Relaxed surfaces of PbSn2O6 (P321)

Miller indices refer to the conventional cell with roughly a = 9.0 Å, c = 4.9 Å. A slab's termination, or an adsorbate's site, needn't be the most stable one. Unless it was free, the lattice is the bulk crystal's, which may come from another functional.

A (10-11) slab (54 O, 9 Pb and 18 Sn atoms), relaxed in r2SCAN with the first 33 atoms held:
81
Lattice="9.0919 0 0 4.5459 9.191 0 0 0 26.4664" pbc="T T F"
O 3.034 2.716 11.133
O 6.055 2.719 11.131
O 9.003 2.848 11.272
Pb 3.297 4.891 11.346
Sn 9.092 4.891 11.346
O 9.003 6.935 11.42
O 6.055 7.064 11.56
O 12.126 7.067 11.558
Sn 4.546 8.374 12.041
Sn 10.466 8.154 12.148
O 1.369 0.665 12.428
O 4.548 0.476 12.482
O 7.48 0.305 12.645
O 10.619 4.8 12.705
Pb 7.444 2.445 12.819
O 7.654 4.668 12.784
O 4.789 4.764 12.885
Sn 6.343 6.114 13.377
Pb 2.898 0.592 13.935
O 4.789 7.465 13.868
O 10.619 7.428 14.048
O 7.654 7.56 13.969
O 2.934 2.732 14.109
O 5.915 2.372 14.325
O 9.094 2.562 14.271
Sn 10.466 4.075 14.605
Sn 4.546 3.855 14.712
O 3.034 5.161 15.195
O 6.055 5.164 15.193
O 9.003 5.294 15.333
Sn 9.092 7.337 15.407
Pb 12.389 7.337 15.407
O 4.457 0.189 15.481
O 8.485 0.771 6.961
O 9.307 4.411 6.989
Pb 3.671 2.832 7.115
O 2.946 4.982 7.331
Sn 9.084 2.572 7.532
O 5.612 4.424 7.477
Sn 4.539 6.06 8.044
Sn 10.335 5.776 8.128
O 11.961 7.282 8.23
O 9.036 7.22 8.271
O 5.888 7.439 8.305
O 1.618 2.29 8.605
Pb 7.512 0.131 8.792
O 7.616 2.385 8.839
O 4.843 2.257 8.854
Sn 6.224 3.746 9.341
Pb 7.455 7.326 9.733
O 4.701 5.1 9.834
O 7.672 5.09 9.834
O 2.949 0.271 10.029
O 10.624 4.988 9.964
O 9.113 0.138 10.203
O 10.496 9.114 10.232
Sn 1.41 1.629 10.542
Sn 4.55 1.391 10.65
O 1.531 0.307 15.63
O 7.616 0.305 15.874
Sn 5.915 1.418 16.228
Sn 9.147 1.663 16.189
O 4.538 2.899 16.503
O 10.423 3.248 16.472
O 7.485 2.695 16.845
O 10.654 7.154 16.775
O 7.709 7.164 16.9
Pb 7.426 4.901 17.007
O 4.681 7.258 16.983
Sn 6.324 8.488 17.493
Pb 2.851 2.631 17.843
O 1.033 1.117 18.008
O 5.216 0.713 18.13
O 3.843 0.707 18.243
O 5.846 4.738 18.368
Sn 10.61 6.003 18.415
O 3.021 4.637 18.486
O 8.951 5.067 18.56
Sn 4.627 6.229 18.765
O 5.974 7.606 19.245
O 11.977 6.971 19.456

A (10-10) slab (36 O, 6 Pb and 12 Sn atoms), relaxed in r2SCAN:
54
Lattice="4.7411 0 0 0 9.0919 0 0 0 29.6846" pbc="T T F"
O 3.697 7.915 7.19
O 3.001 1.707 7.316
O 3.343 4.624 7.364
Pb 4.439 6.223 8.13
Sn 2.489 0.045 8.256
Sn 2.434 3.22 8.491
O 1.379 7.536 8.996
O 1.018 4.578 9.081
O 1.233 1.487 9.152
O 3.475 8.843 10.014
O 3.604 2.998 10.128
O 3.563 5.952 10.07
Pb 0.018 1.241 10.909
Sn 0.013 4.505 10.896
Sn 2.318 7.315 10.893
O 1.137 3.01 11.687
O 1.101 5.971 11.801
O 1.232 8.819 11.826
O 3.438 1.484 12.649
O 3.643 4.596 12.621
O 3.418 7.558 12.65
Sn 2.383 3.147 13.291
Sn 2.357 9.069 13.537
Pb 4.727 6.174 13.746
O 1.256 1.59 14.176
O 1.312 4.531 14.399
O 1.247 7.696 14.594
O 3.494 3.15 15.091
O 3.43 9.077 15.286
O 3.485 6.136 15.508
Pb 0.014 1.628 15.939
Sn 2.384 4.523 16.148
Sn 2.359 7.693 16.394
O 1.323 3.012 17.035
O 1.303 6.03 17.035
O 1.098 0.05 17.064
O 3.64 1.425 17.884
O 3.509 4.273 17.859
O 3.604 7.556 17.998
Sn 2.423 2.769 18.791
Pb 4.723 5.786 18.776
Sn 4.728 9.051 18.788
O 1.178 1.406 19.615
O 1.137 7.543 19.557
O 1.266 4.297 19.671
O 3.508 6.033 20.532
O 3.724 0.032 20.604
O 3.362 2.99 20.689
Sn 2.307 7.766 21.193
Sn 2.252 4.591 21.428
Pb 0.302 1.677 21.554
O 1.398 0.078 22.321
O 1.74 6.253 22.368
O 1.044 3.369 22.494

A (10-11) slab (54 O, 9 Pb and 18 Sn atoms), relaxed in r2SCAN with the first 32 atoms held:
81
Lattice="9.0919 0 0 4.5459 9.191 0 0 0 26.5382" pbc="T T F"
O 4.789 5.019 11.205
O 7.654 5.114 11.306
Pb 7.444 7.337 11.272
O 2.934 0.287 11.446
O 10.619 4.982 11.385
O 9.094 0.116 11.608
O 10.461 9.117 11.662
Sn 1.375 1.629 11.942
Sn 4.546 1.409 12.049
O 3.034 2.716 12.532
O 6.055 2.719 12.53
O 9.003 2.848 12.67
Pb 3.297 4.891 12.744
Sn 9.092 4.891 12.744
O 9.003 6.935 12.819
O 6.055 7.064 12.959
O 12.126 7.067 12.957
Sn 4.546 8.374 13.44
Sn 10.466 8.154 13.547
O 1.369 0.665 13.826
O 4.548 0.476 13.88
O 7.48 0.305 14.043
O 10.619 4.8 14.104
Pb 7.444 2.445 14.217
O 7.654 4.668 14.183
O 4.789 4.764 14.284
Sn 6.343 6.114 14.775
Pb 2.898 0.592 15.333
O 4.789 7.465 15.267
O 10.619 7.428 15.447
O 7.654 7.56 15.367
O 2.934 2.732 15.507
O 7.997 3.231 6.9
O 7.528 7.191 7.115
O 1.741 2.513 7.37
Pb 7.832 5.162 7.518
O 4.778 6.841 7.502
O 10.016 6.365 7.573
Sn 5.942 8.339 7.999
Sn 9.217 8.135 8.075
O 3.106 0.246 8.224
O 6.073 0.238 8.412
O 8.997 0.425 8.4
Sn 9.106 2.454 8.473
Pb 3.168 2.443 8.834
O 3.074 4.629 8.872
O 6.13 4.634 8.884
O 9.05 4.396 9.099
Sn 4.576 5.922 9.292
Sn 10.518 5.708 9.495
O 5.949 7.418 9.809
O 7.612 2.217 9.937
O 12.044 7.073 9.877
O 9.038 7.192 9.854
Pb 7.41 0.038 10.078
O 1.429 2.253 10.05
O 4.769 2.304 10.167
Sn 6.372 3.676 10.7
O 5.916 2.392 15.665
O 8.938 2.59 15.827
Sn 10.448 4.021 15.994
Sn 4.515 3.87 16.18
O 9.002 5.425 16.461
O 2.984 5.108 16.611
O 6.124 5.122 16.578
O 1.471 0.323 16.895
Pb 12.309 7.276 16.872
Sn 9.145 7.409 16.856
O 4.369 0.234 17.011
O 7.616 0.41 17.312
Sn 5.93 1.468 17.473
Sn 9.211 1.646 17.803
Pb 7.735 4.62 17.881
O 4.716 2.929 17.955
O 9.99 3.484 17.982
O 10.639 7.36 18.147
O 4.668 6.907 18.32
O 7.677 6.936 18.371
Sn 6.095 8.191 18.435
O 7.433 2.664 18.526
O 0.821 0.555 19.389

A (11-21) slab (72 O, 12 Pb and 24 Sn atoms), relaxed in r2SCAN with the first 42 atoms held:
108
Lattice="10.2538 0 0 -1.8386 10.0876 0 0 0 27.35" pbc="T T F"
O 7.565 2.546 11.442
O 3.626 5.563 11.463
O -0.383 9.099 11.579
Pb 6.954 0.501 11.678
Pb -0.754 6.931 11.678
Pb 2.923 3.504 11.967
O 8.664 4.914 11.967
O 4.785 8.408 12.031
O 2.376 1.438 12.176
Sn 6.699 4.314 12.22
Sn 3.043 7.364 12.22
Sn 0.476 0.571 12.525
O 1.148 6.489 12.572
O 7.014 9.865 12.603
O 4.989 3.242 12.68
Sn 6.577 7.884 12.868
O 2.182 9.138 12.989
O -0.248 2.436 13.055
O 5.981 5.954 13.197
O 8.447 7.454 13.577
O 6.326 0.763 13.773
O 2.147 3.984 13.911
O 7.211 3.532 14.119
O 3.281 6.672 14.156
O -0.648 10.059 14.338
Sn 5.49 2.484 14.524
Sn 1.44 5.823 14.494
O -0.496 5.174 14.724
O 5.818 8.19 14.744
O 3.647 1.639 14.861
Pb 9.146 3.129 14.96
Pb 1.438 9.559 14.96
Pb 5.115 6.132 15.248
O 0.602 7.542 15.248
O 8.815 0.949 15.312
O 4.568 4.065 15.458
Sn 8.892 6.942 15.501
Sn 5.235 9.992 15.501
Sn 2.669 3.199 15.806
O 0.791 2.405 15.885
O 3.34 9.117 15.853
O 7.182 5.87 15.961
O -0.026 5.557 7.263
O 6.006 8.806 7.38
O 9.113 1.465 7.537
O 1.121 8.315 7.482
O 5.45 4.793 7.798
Sn 7.417 0.546 7.958
O 1.506 2.858 8.038
O 3.503 10.077 8.01
Sn -0.525 7.306 8.066
O 7.79 6.57 8.254
O 6.413 2.27 8.415
Pb 7.319 4.42 8.538
Pb 2.892 7.994 8.474
Pb 0.63 1.064 8.637
O 2.637 5.724 8.603
O -1.56 8.992 8.617
Sn 0.888 4.625 8.773
Sn 4.565 1.628 9.029
Sn 6.715 8.075 9.125
O 2.818 0.616 9.349
O 9.159 3.803 9.264
O 4.763 7.256 9.294
Sn 4.394 5.242 9.506
O 0.071 6.466 9.795
O 5.962 9.919 9.825
O 3.843 3.302 9.875
O 6.24 4.895 10.368
O 2.287 8.24 10.516
O -0.061 1.36 10.653
O 1.103 3.999 10.784
O 5.022 0.876 10.856
O 7.424 7.509 10.993
Sn 9.515 3.205 11.225
Sn 1.429 9.943 11.244
Sn 0.348 0.442 16.126
O 6.194 1.659 16.305
O 1.908 5.038 16.348
O 8.164 8.597 16.428
O 0.353 10.042 16.837
O 8.499 3.452 16.959
O 4.178 6.633 17.092
O -0.832 6.209 17.42
O 3.4 2.577 17.548
O 5.478 9.262 17.461
Sn 7.699 5.156 17.887
Sn 3.572 8.485 17.886
O 9.88 0.783 18.054
O 5.825 4.349 18.168
Pb 1.064 5.64 18.221
O 1.6 7.749 18.324
Pb 5.562 2.056 18.398
Pb 7.352 8.74 18.441
O 4.499 0.029 18.633
Sn 9.094 2.556 18.686
O 6.732 6.719 18.817
Sn 0.613 9.567 18.775
O 0.754 3.491 18.853
Sn 4.737 5.852 18.891
O 7.431 1.57 19.201
O 2.884 4.977 19.29
O -1.033 8.526 19.339
Sn 2.636 2.853 19.363
O 8.536 4.303 19.478
O 4.209 7.602 19.593
O 1.997 1.053 19.876
O 4.487 2.777 20.076

A (01-11) slab (54 O, 9 Pb and 18 Sn atoms), relaxed in r2SCAN with the first 34 atoms held:
81
Lattice="9.0919 0 0 -4.5459 9.191 0 0 0 26.6233" pbc="T T F"
O 0.089 1.555 11.09
O 3.036 1.619 11.27
O 6.057 1.616 11.272
Sn 2.749 3.669 11.28
O 3.036 5.718 11.29
O 6.057 5.721 11.288
O 0.089 5.782 11.47
Pb 1.648 7.337 11.838
Sn 7.717 1.629 12.508
O 3.177 8.704 12.478
O -0.002 8.567 12.62
Sn 4.546 1.431 12.652
O 4.303 3.471 12.703
O -2.934 8.343 12.695
O 1.438 3.516 12.835
O -1.527 3.648 12.755
Sn 0 4.891 13.311
Pb 5.795 4.891 13.311
O 1.438 6.267 13.787
O 6.158 1.439 13.927
O -1.527 6.135 13.866
O 4.303 6.312 13.918
O -0.002 1.216 14.001
Sn 4.546 8.352 13.969
O 3.177 1.079 14.144
Sn -1.375 8.154 14.113
Pb 1.648 2.445 14.784
O 0.089 4.001 15.151
O 3.036 4.065 15.331
O 6.057 4.062 15.333
Sn 2.749 6.114 15.342
O -3.034 8.167 15.35
O 3.036 8.164 15.352
O 0.089 8.227 15.532
O 0.553 3.413 7.309
O 1.52 8.199 7.276
Pb 1.561 5.011 8.014
O 3.218 6.21 8.25
O 4.425 1.172 8.514
O 7.619 1.217 8.465
O -0.07 6.267 8.51
Sn 3.039 8.393 8.542
Sn 0.026 8.37 8.632
O 6.171 5.718 8.659
O 1.408 0.851 8.795
Sn 0.142 2.35 9.094
Pb 5.851 2.441 9.319
O -1.444 3.608 9.646
O 1.392 3.838 9.815
O 4.231 3.827 9.766
Sn 4.597 5.847 9.844
O 4.463 7.891 9.832
Sn -1.414 5.712 9.991
O -1.406 7.882 9.953
O 1.575 8.254 9.951
Pb 1.615 0.03 10.713
Pb 6.193 0.587 15.891
Sn -1.384 4.007 16.643
O 1.431 1.586 16.717
O 4.522 1.81 16.825
O 7.672 1.875 16.752
Sn 4.59 3.901 16.785
O 4.233 5.942 16.812
O 1.443 5.981 16.837
O -1.452 6.109 16.784
Pb -3.206 7.211 17.226
Sn 0.027 7.342 17.439
O 1.472 8.718 17.844
O 6.173 4.123 17.947
Sn 2.949 1.403 18.014
O -1.523 8.544 18.008
O 4.553 8.584 18.041
O -0.024 3.627 18.181
Sn -0.066 1.568 18.326
O 3.178 3.54 18.283
Pb 1.686 4.962 18.752
O 0.319 6.449 19.24
Sn 2.903 8.202 19.154
O 1.61 1.508 19.435
O 7.744 0.854 19.731
O 3.133 6.363 19.666

A (30-32) slab (108 O, 18 Pb and 36 Sn atoms), relaxed in r2SCAN:
162
Lattice="9.0919 0 0 0 21.2201 0 0 0 25.9189" pbc="T T F"
O 6.369 18.619 7.328
O 7.594 14.177 7.865
O 7.711 6.278 8.076
Pb 7.358 11.754 8.194
O 4.478 20.682 8.173
O 4.982 6.459 8.339
O 4.867 13.807 8.253
O 7.393 21.12 8.319
O 1.228 13.546 8.387
O 0.983 20.58 8.41
O 7.4 2.39 8.563
O 7.794 9.253 8.57
Sn 6.063 15.372 8.564
Sn 4.756 18.783 8.61
O 1.259 2.445 8.721
Sn 6.423 7.828 8.695
O 4.967 9.25 8.664
Sn 0.093 15.168 8.66
O 1.545 16.498 8.695
O 7.712 16.607 8.654
O 4.57 16.744 8.674
Pb 7.884 18.895 8.701
Sn 9.004 1.035 8.806
O 4.453 2.372 8.761
Sn 5.69 0.864 8.904
Pb 7.441 4.446 8.94
O 1.673 9.24 8.876
O 2.84 4.784 9.845
O 9.013 11.527 9.793
O 3.088 18.694 9.785
O 3.054 11.756 9.933
Pb 3.359 9.552 10.044
O 6.058 11.732 10.004
Pb 2.822 2.604 10.126
Sn 0.091 9.508 10.094
Sn 4.558 13.133 10.133
O 6.137 18.892 10.063
O 0.038 4.627 10.238
Sn 4.518 5.929 10.237
O 0.224 18.686 10.165
O 5.845 4.375 10.305
Sn 1.367 12.884 10.317
Pb 2.876 16.51 10.324
Sn 1.742 20.173 10.259
Sn 1.409 6.147 10.42
O 3.042 7.314 10.484
O 9.02 7.465 10.531
O 5.962 14.697 10.489
O 3.083 0.436 10.637
O 6.112 7.23 10.609
O 2.949 14.352 10.558
O 9.038 14.446 10.554
O 0.118 0.369 10.706
O 6.068 0.481 10.846
O 7.652 9.575 11.523
O 1.507 9.683 11.583
O 4.741 9.726 11.702
O 7.467 16.995 11.719
O 4.368 2.569 11.842
O 4.505 16.9 11.791
O 7.544 2.693 11.909
Sn 6.34 11.106 11.938
O 1.343 16.681 11.938
O 1.506 2.723 12.009
Pb 7.455 14.846 11.986
Sn 5.933 18.417 12.01
O 4.79 12.568 12.13
Sn 4.507 0.574 12.161
Pb 7.506 7.442 12.194
Sn 9.072 18.195 12.165
O 1.52 19.547 12.238
Pb 7.821 0.538 12.314
Sn 9.047 4.033 12.262
O 4.471 5.395 12.266
O 1.32 5.583 12.349
O 1.483 12.546 12.348
O 7.628 12.638 12.319
Sn 5.866 3.86 12.366
O 7.591 19.58 12.409
O 4.445 19.754 12.377
O 7.453 5.289 12.502
O 2.907 7.936 13.417
O 8.991 14.69 13.542
O 3.045 14.864 13.509
O 3.082 0.586 13.6
O 6.029 0.678 13.571
O 5.866 7.641 13.57
Sn 1.32 9.364 13.552
Pb 3.275 12.686 13.605
Pb 2.96 5.783 13.725
O 9.017 7.829 13.653
Sn 4.501 9.192 13.657
O 6.066 14.897 13.681
O 0.244 0.656 13.789
Sn 9.053 12.651 13.758
Sn 4.526 16.249 13.754
O 6.052 10.501 13.91
Sn 1.387 16.028 13.909
Pb 2.909 19.598 13.933
Sn 1.794 2.118 13.981
O 2.998 10.532 14.01
O 5.889 17.764 13.98
O 8.914 10.656 14.077
O 9.051 17.544 14.128
O 0.196 3.499 14.217
O 2.921 17.449 14.2
O 6.053 3.541 14.336
O 3.106 3.649 14.396
O 1.522 12.744 15.073
O 4.664 12.855 15.213
O 1.566 5.994 15.31
O 7.628 12.789 15.282
O 4.474 5.759 15.388
O 7.588 5.911 15.435
O 1.416 19.747 15.43
O 4.492 19.998 15.365
O 7.494 20.092 15.361
Sn 5.955 7.077 15.499
Sn 5.913 0.34 15.601
O 1.299 8.849 15.613
Pb 7.422 17.935 15.594
Sn 9.064 7.295 15.681
O 4.584 8.598 15.681
Sn 6.288 14.271 15.659
Sn 0.012 0.091 15.785
Sn 4.637 3.716 15.825
Pb 7.368 10.62 15.793
O 4.77 15.759 15.754
O 1.512 1.492 15.915
Pb 7.905 3.672 15.875
O 1.591 15.552 15.855
O 7.6 1.468 15.986
O 4.467 1.698 16.126
O 7.385 8.44 16.074
O 7.634 15.75 16.134
O 6.219 3.984 17.043
Pb 2.895 8.778 16.979
Sn 1.144 12.36 17.015
Sn 4.458 12.189 17.113
Sn 1.877 5.396 17.223
O 5.805 10.779 17.198
O 8.999 10.852 17.158
Pb 3.338 15.549 17.218
O 0.024 17.701 17.245
O 6.09 17.946 17.224
O 0.421 3.974 17.255
O 3.248 3.971 17.349
Sn 0.21 15.661 17.309
O 3.166 17.837 17.265
Sn 4.639 19.276 17.259
O 2.855 10.834 17.356
Sn 1.517 19.073 17.355
O 5.529 13.864 17.509
O 5.774 20.899 17.532
O 0.436 6.765 17.579
O 2.847 13.324 17.6
Pb 2.812 1.471 17.725
O 9.024 13.763 17.745
O 0.321 20.638 17.666
O 3.165 6.947 17.843
O 3.048 20.267 18.054
O 1.823 15.826 18.59

A (03-32) slab (108 O, 18 Pb and 36 Sn atoms), relaxed in r2SCAN:
162
Lattice="9.0919 0 0 0 21.2201 0 0 0 25.9649" pbc="T T F"
O 6.178 20.787 7.29
O 6.188 6.434 7.403
O 7.578 15.679 7.911
O 4.329 8.679 8.115
O 4.404 1.761 8.23
O 7.577 1.939 8.161
O 1.222 1.627 8.437
O 7.592 8.776 8.367
O 4.781 15.977 8.398
Sn 4.584 6.79 8.544
Pb 6.264 17.39 8.558
Sn 4.677 21.02 8.621
Sn 7.64 21.137 8.562
Pb 5.786 3.23 8.711
O 7.565 4.553 8.718
Pb 5.936 9.975 8.715
O 4.774 11.674 8.681
O 7.696 12.02 8.685
O 7.75 18.865 8.654
Sn 0.016 3.196 8.752
O 1.332 4.638 8.769
O 4.226 4.764 8.761
Sn 7.539 6.77 8.827
Sn 7.376 13.98 8.79
O 1.638 11.574 8.908
O 4.613 18.953 8.882
O 1.649 18.422 9.093
O 2.896 6.801 9.739
O 9.09 13.921 9.878
O 3.045 14.063 9.884
O 3.124 20.829 9.896
O 9.081 20.808 9.867
O 0.05 6.932 10.041
Sn 3.247 11.979 9.988
O 6.178 21.213 9.987
O 5.943 6.798 10.091
Sn 0.101 11.825 10.128
Sn 2.674 4.754 10.22
O 6.028 13.932 10.239
Sn 0.06 18.773 10.201
Pb 1.681 8.49 10.283
Sn 4.574 15.354 10.331
Pb 1.635 1.077 10.414
Sn 3.166 18.735 10.351
O 3.253 9.868 10.494
Pb 1.364 15.381 10.509
O 0.036 9.809 10.63
O 8.833 16.768 10.631
O 9.077 2.644 10.683
O 3.028 2.777 10.689
O 3.065 16.673 10.713
O 6.001 16.804 10.655
O 6.06 2.826 10.805
O 6.154 9.658 10.851
O 1.65 12.088 11.527
O 7.626 18.936 11.637
O 4.234 4.877 11.699
O 7.79 11.821 11.693
O 4.506 11.921 11.673
O 1.512 18.96 11.694
O 7.543 5.043 11.778
O 1.409 4.979 11.863
O 4.564 19.097 11.855
Pb 6.199 20.608 12.025
Sn 4.5 2.875 12.12
Sn 7.679 3.024 12.071
Sn 9.033 6.382 12.119
Sn 4.558 9.919 12.074
Sn 7.328 16.946 12.134
Pb 5.758 6.336 12.193
Sn 7.751 9.77 12.187
O 1.43 7.779 12.3
O 4.605 14.802 12.337
O 4.514 0.82 12.393
O 7.662 0.907 12.363
O 7.562 7.737 12.37
O 4.299 7.899 12.431
Pb 6.192 13.19 12.354
O 1.55 0.576 12.512
O 1.555 14.839 12.544
O 7.592 14.919 12.513
O 6.101 10.072 13.421
O 6.096 3.115 13.453
O 3.046 9.992 13.452
O 8.845 17.011 13.534
O 3.116 2.783 13.602
O 9.06 2.871 13.572
O 0.059 10.108 13.628
Pb 1.646 11.721 13.611
O 3.016 17.174 13.595
O 5.976 17.132 13.665
Sn 9.046 0.816 13.845
Sn 2.782 7.965 13.831
Sn 3.205 15.141 13.778
Sn 4.488 18.529 13.846
Pb 1.212 18.575 13.772
Sn 3.133 0.667 13.894
Pb 1.653 4.302 13.94
Sn 0.012 14.992 13.891
O 0.018 5.814 14.11
O 5.955 19.932 14.102
O 2.997 19.867 14.187
O 3.08 5.974 14.328
O 6.058 5.951 14.271
O 9.052 12.99 14.292
O 3.244 13.089 14.271
O 8.78 20.034 14.265
O 6.196 12.823 14.437
O 1.608 15.253 15.114
O 1.514 0.865 15.159
O 7.574 0.914 15.276
O 4.531 1.047 15.282
O 1.455 8.106 15.31
O 4.287 8.143 15.334
O 7.611 8.238 15.252
O 4.582 15.101 15.335
Pb 5.91 9.53 15.456
O 7.799 15.043 15.471
Pb 6.181 2.614 15.551
Sn 7.712 6.176 15.614
Sn 0.028 9.557 15.634
O 1.482 10.979 15.726
Pb 6.227 16.42 15.682
Sn 7.22 20.156 15.745
Sn 4.606 6.138 15.763
Sn 4.647 13.085 15.837
O 4.596 17.979 15.924
O 1.397 18.112 15.874
O 1.632 3.698 15.978
Sn 7.793 12.932 15.977
O 4.535 4.102 16.098
O 7.67 4.081 16.069
O 7.591 10.848 16.081
O 4.544 10.99 16.087
O 7.442 18.11 16.226
O 6.195 6.488 16.872
O 0.067 5.958 17.083
O 6.184 13.336 17.057
Sn 2.993 18.141 17.138
Sn 4.562 0.495 17.213
Sn 2.83 10.931 17.175
O 8.772 20.147 17.204
O 5.878 20.272 17.196
O 3.019 20.357 17.247
Pb 1.24 0.461 17.254
Sn 0.131 3.891 17.344
O 3.204 6.046 17.311
O 3.15 12.89 17.279
O 0.228 13.236 17.284
Pb 1.39 14.935 17.25
Sn 3.094 3.774 17.403
Pb 1.718 7.521 17.407
Sn 0.039 18.12 17.421
O 5.768 2.063 17.528
O 0.235 8.934 17.567
O 3.046 16.135 17.598
O 8.95 1.93 17.735
O 3.031 1.752 17.804
O 8.875 16.232 17.85
O 3.032 9.231 18.053
O 1.642 18.476 18.562
O 1.632 4.123 18.675
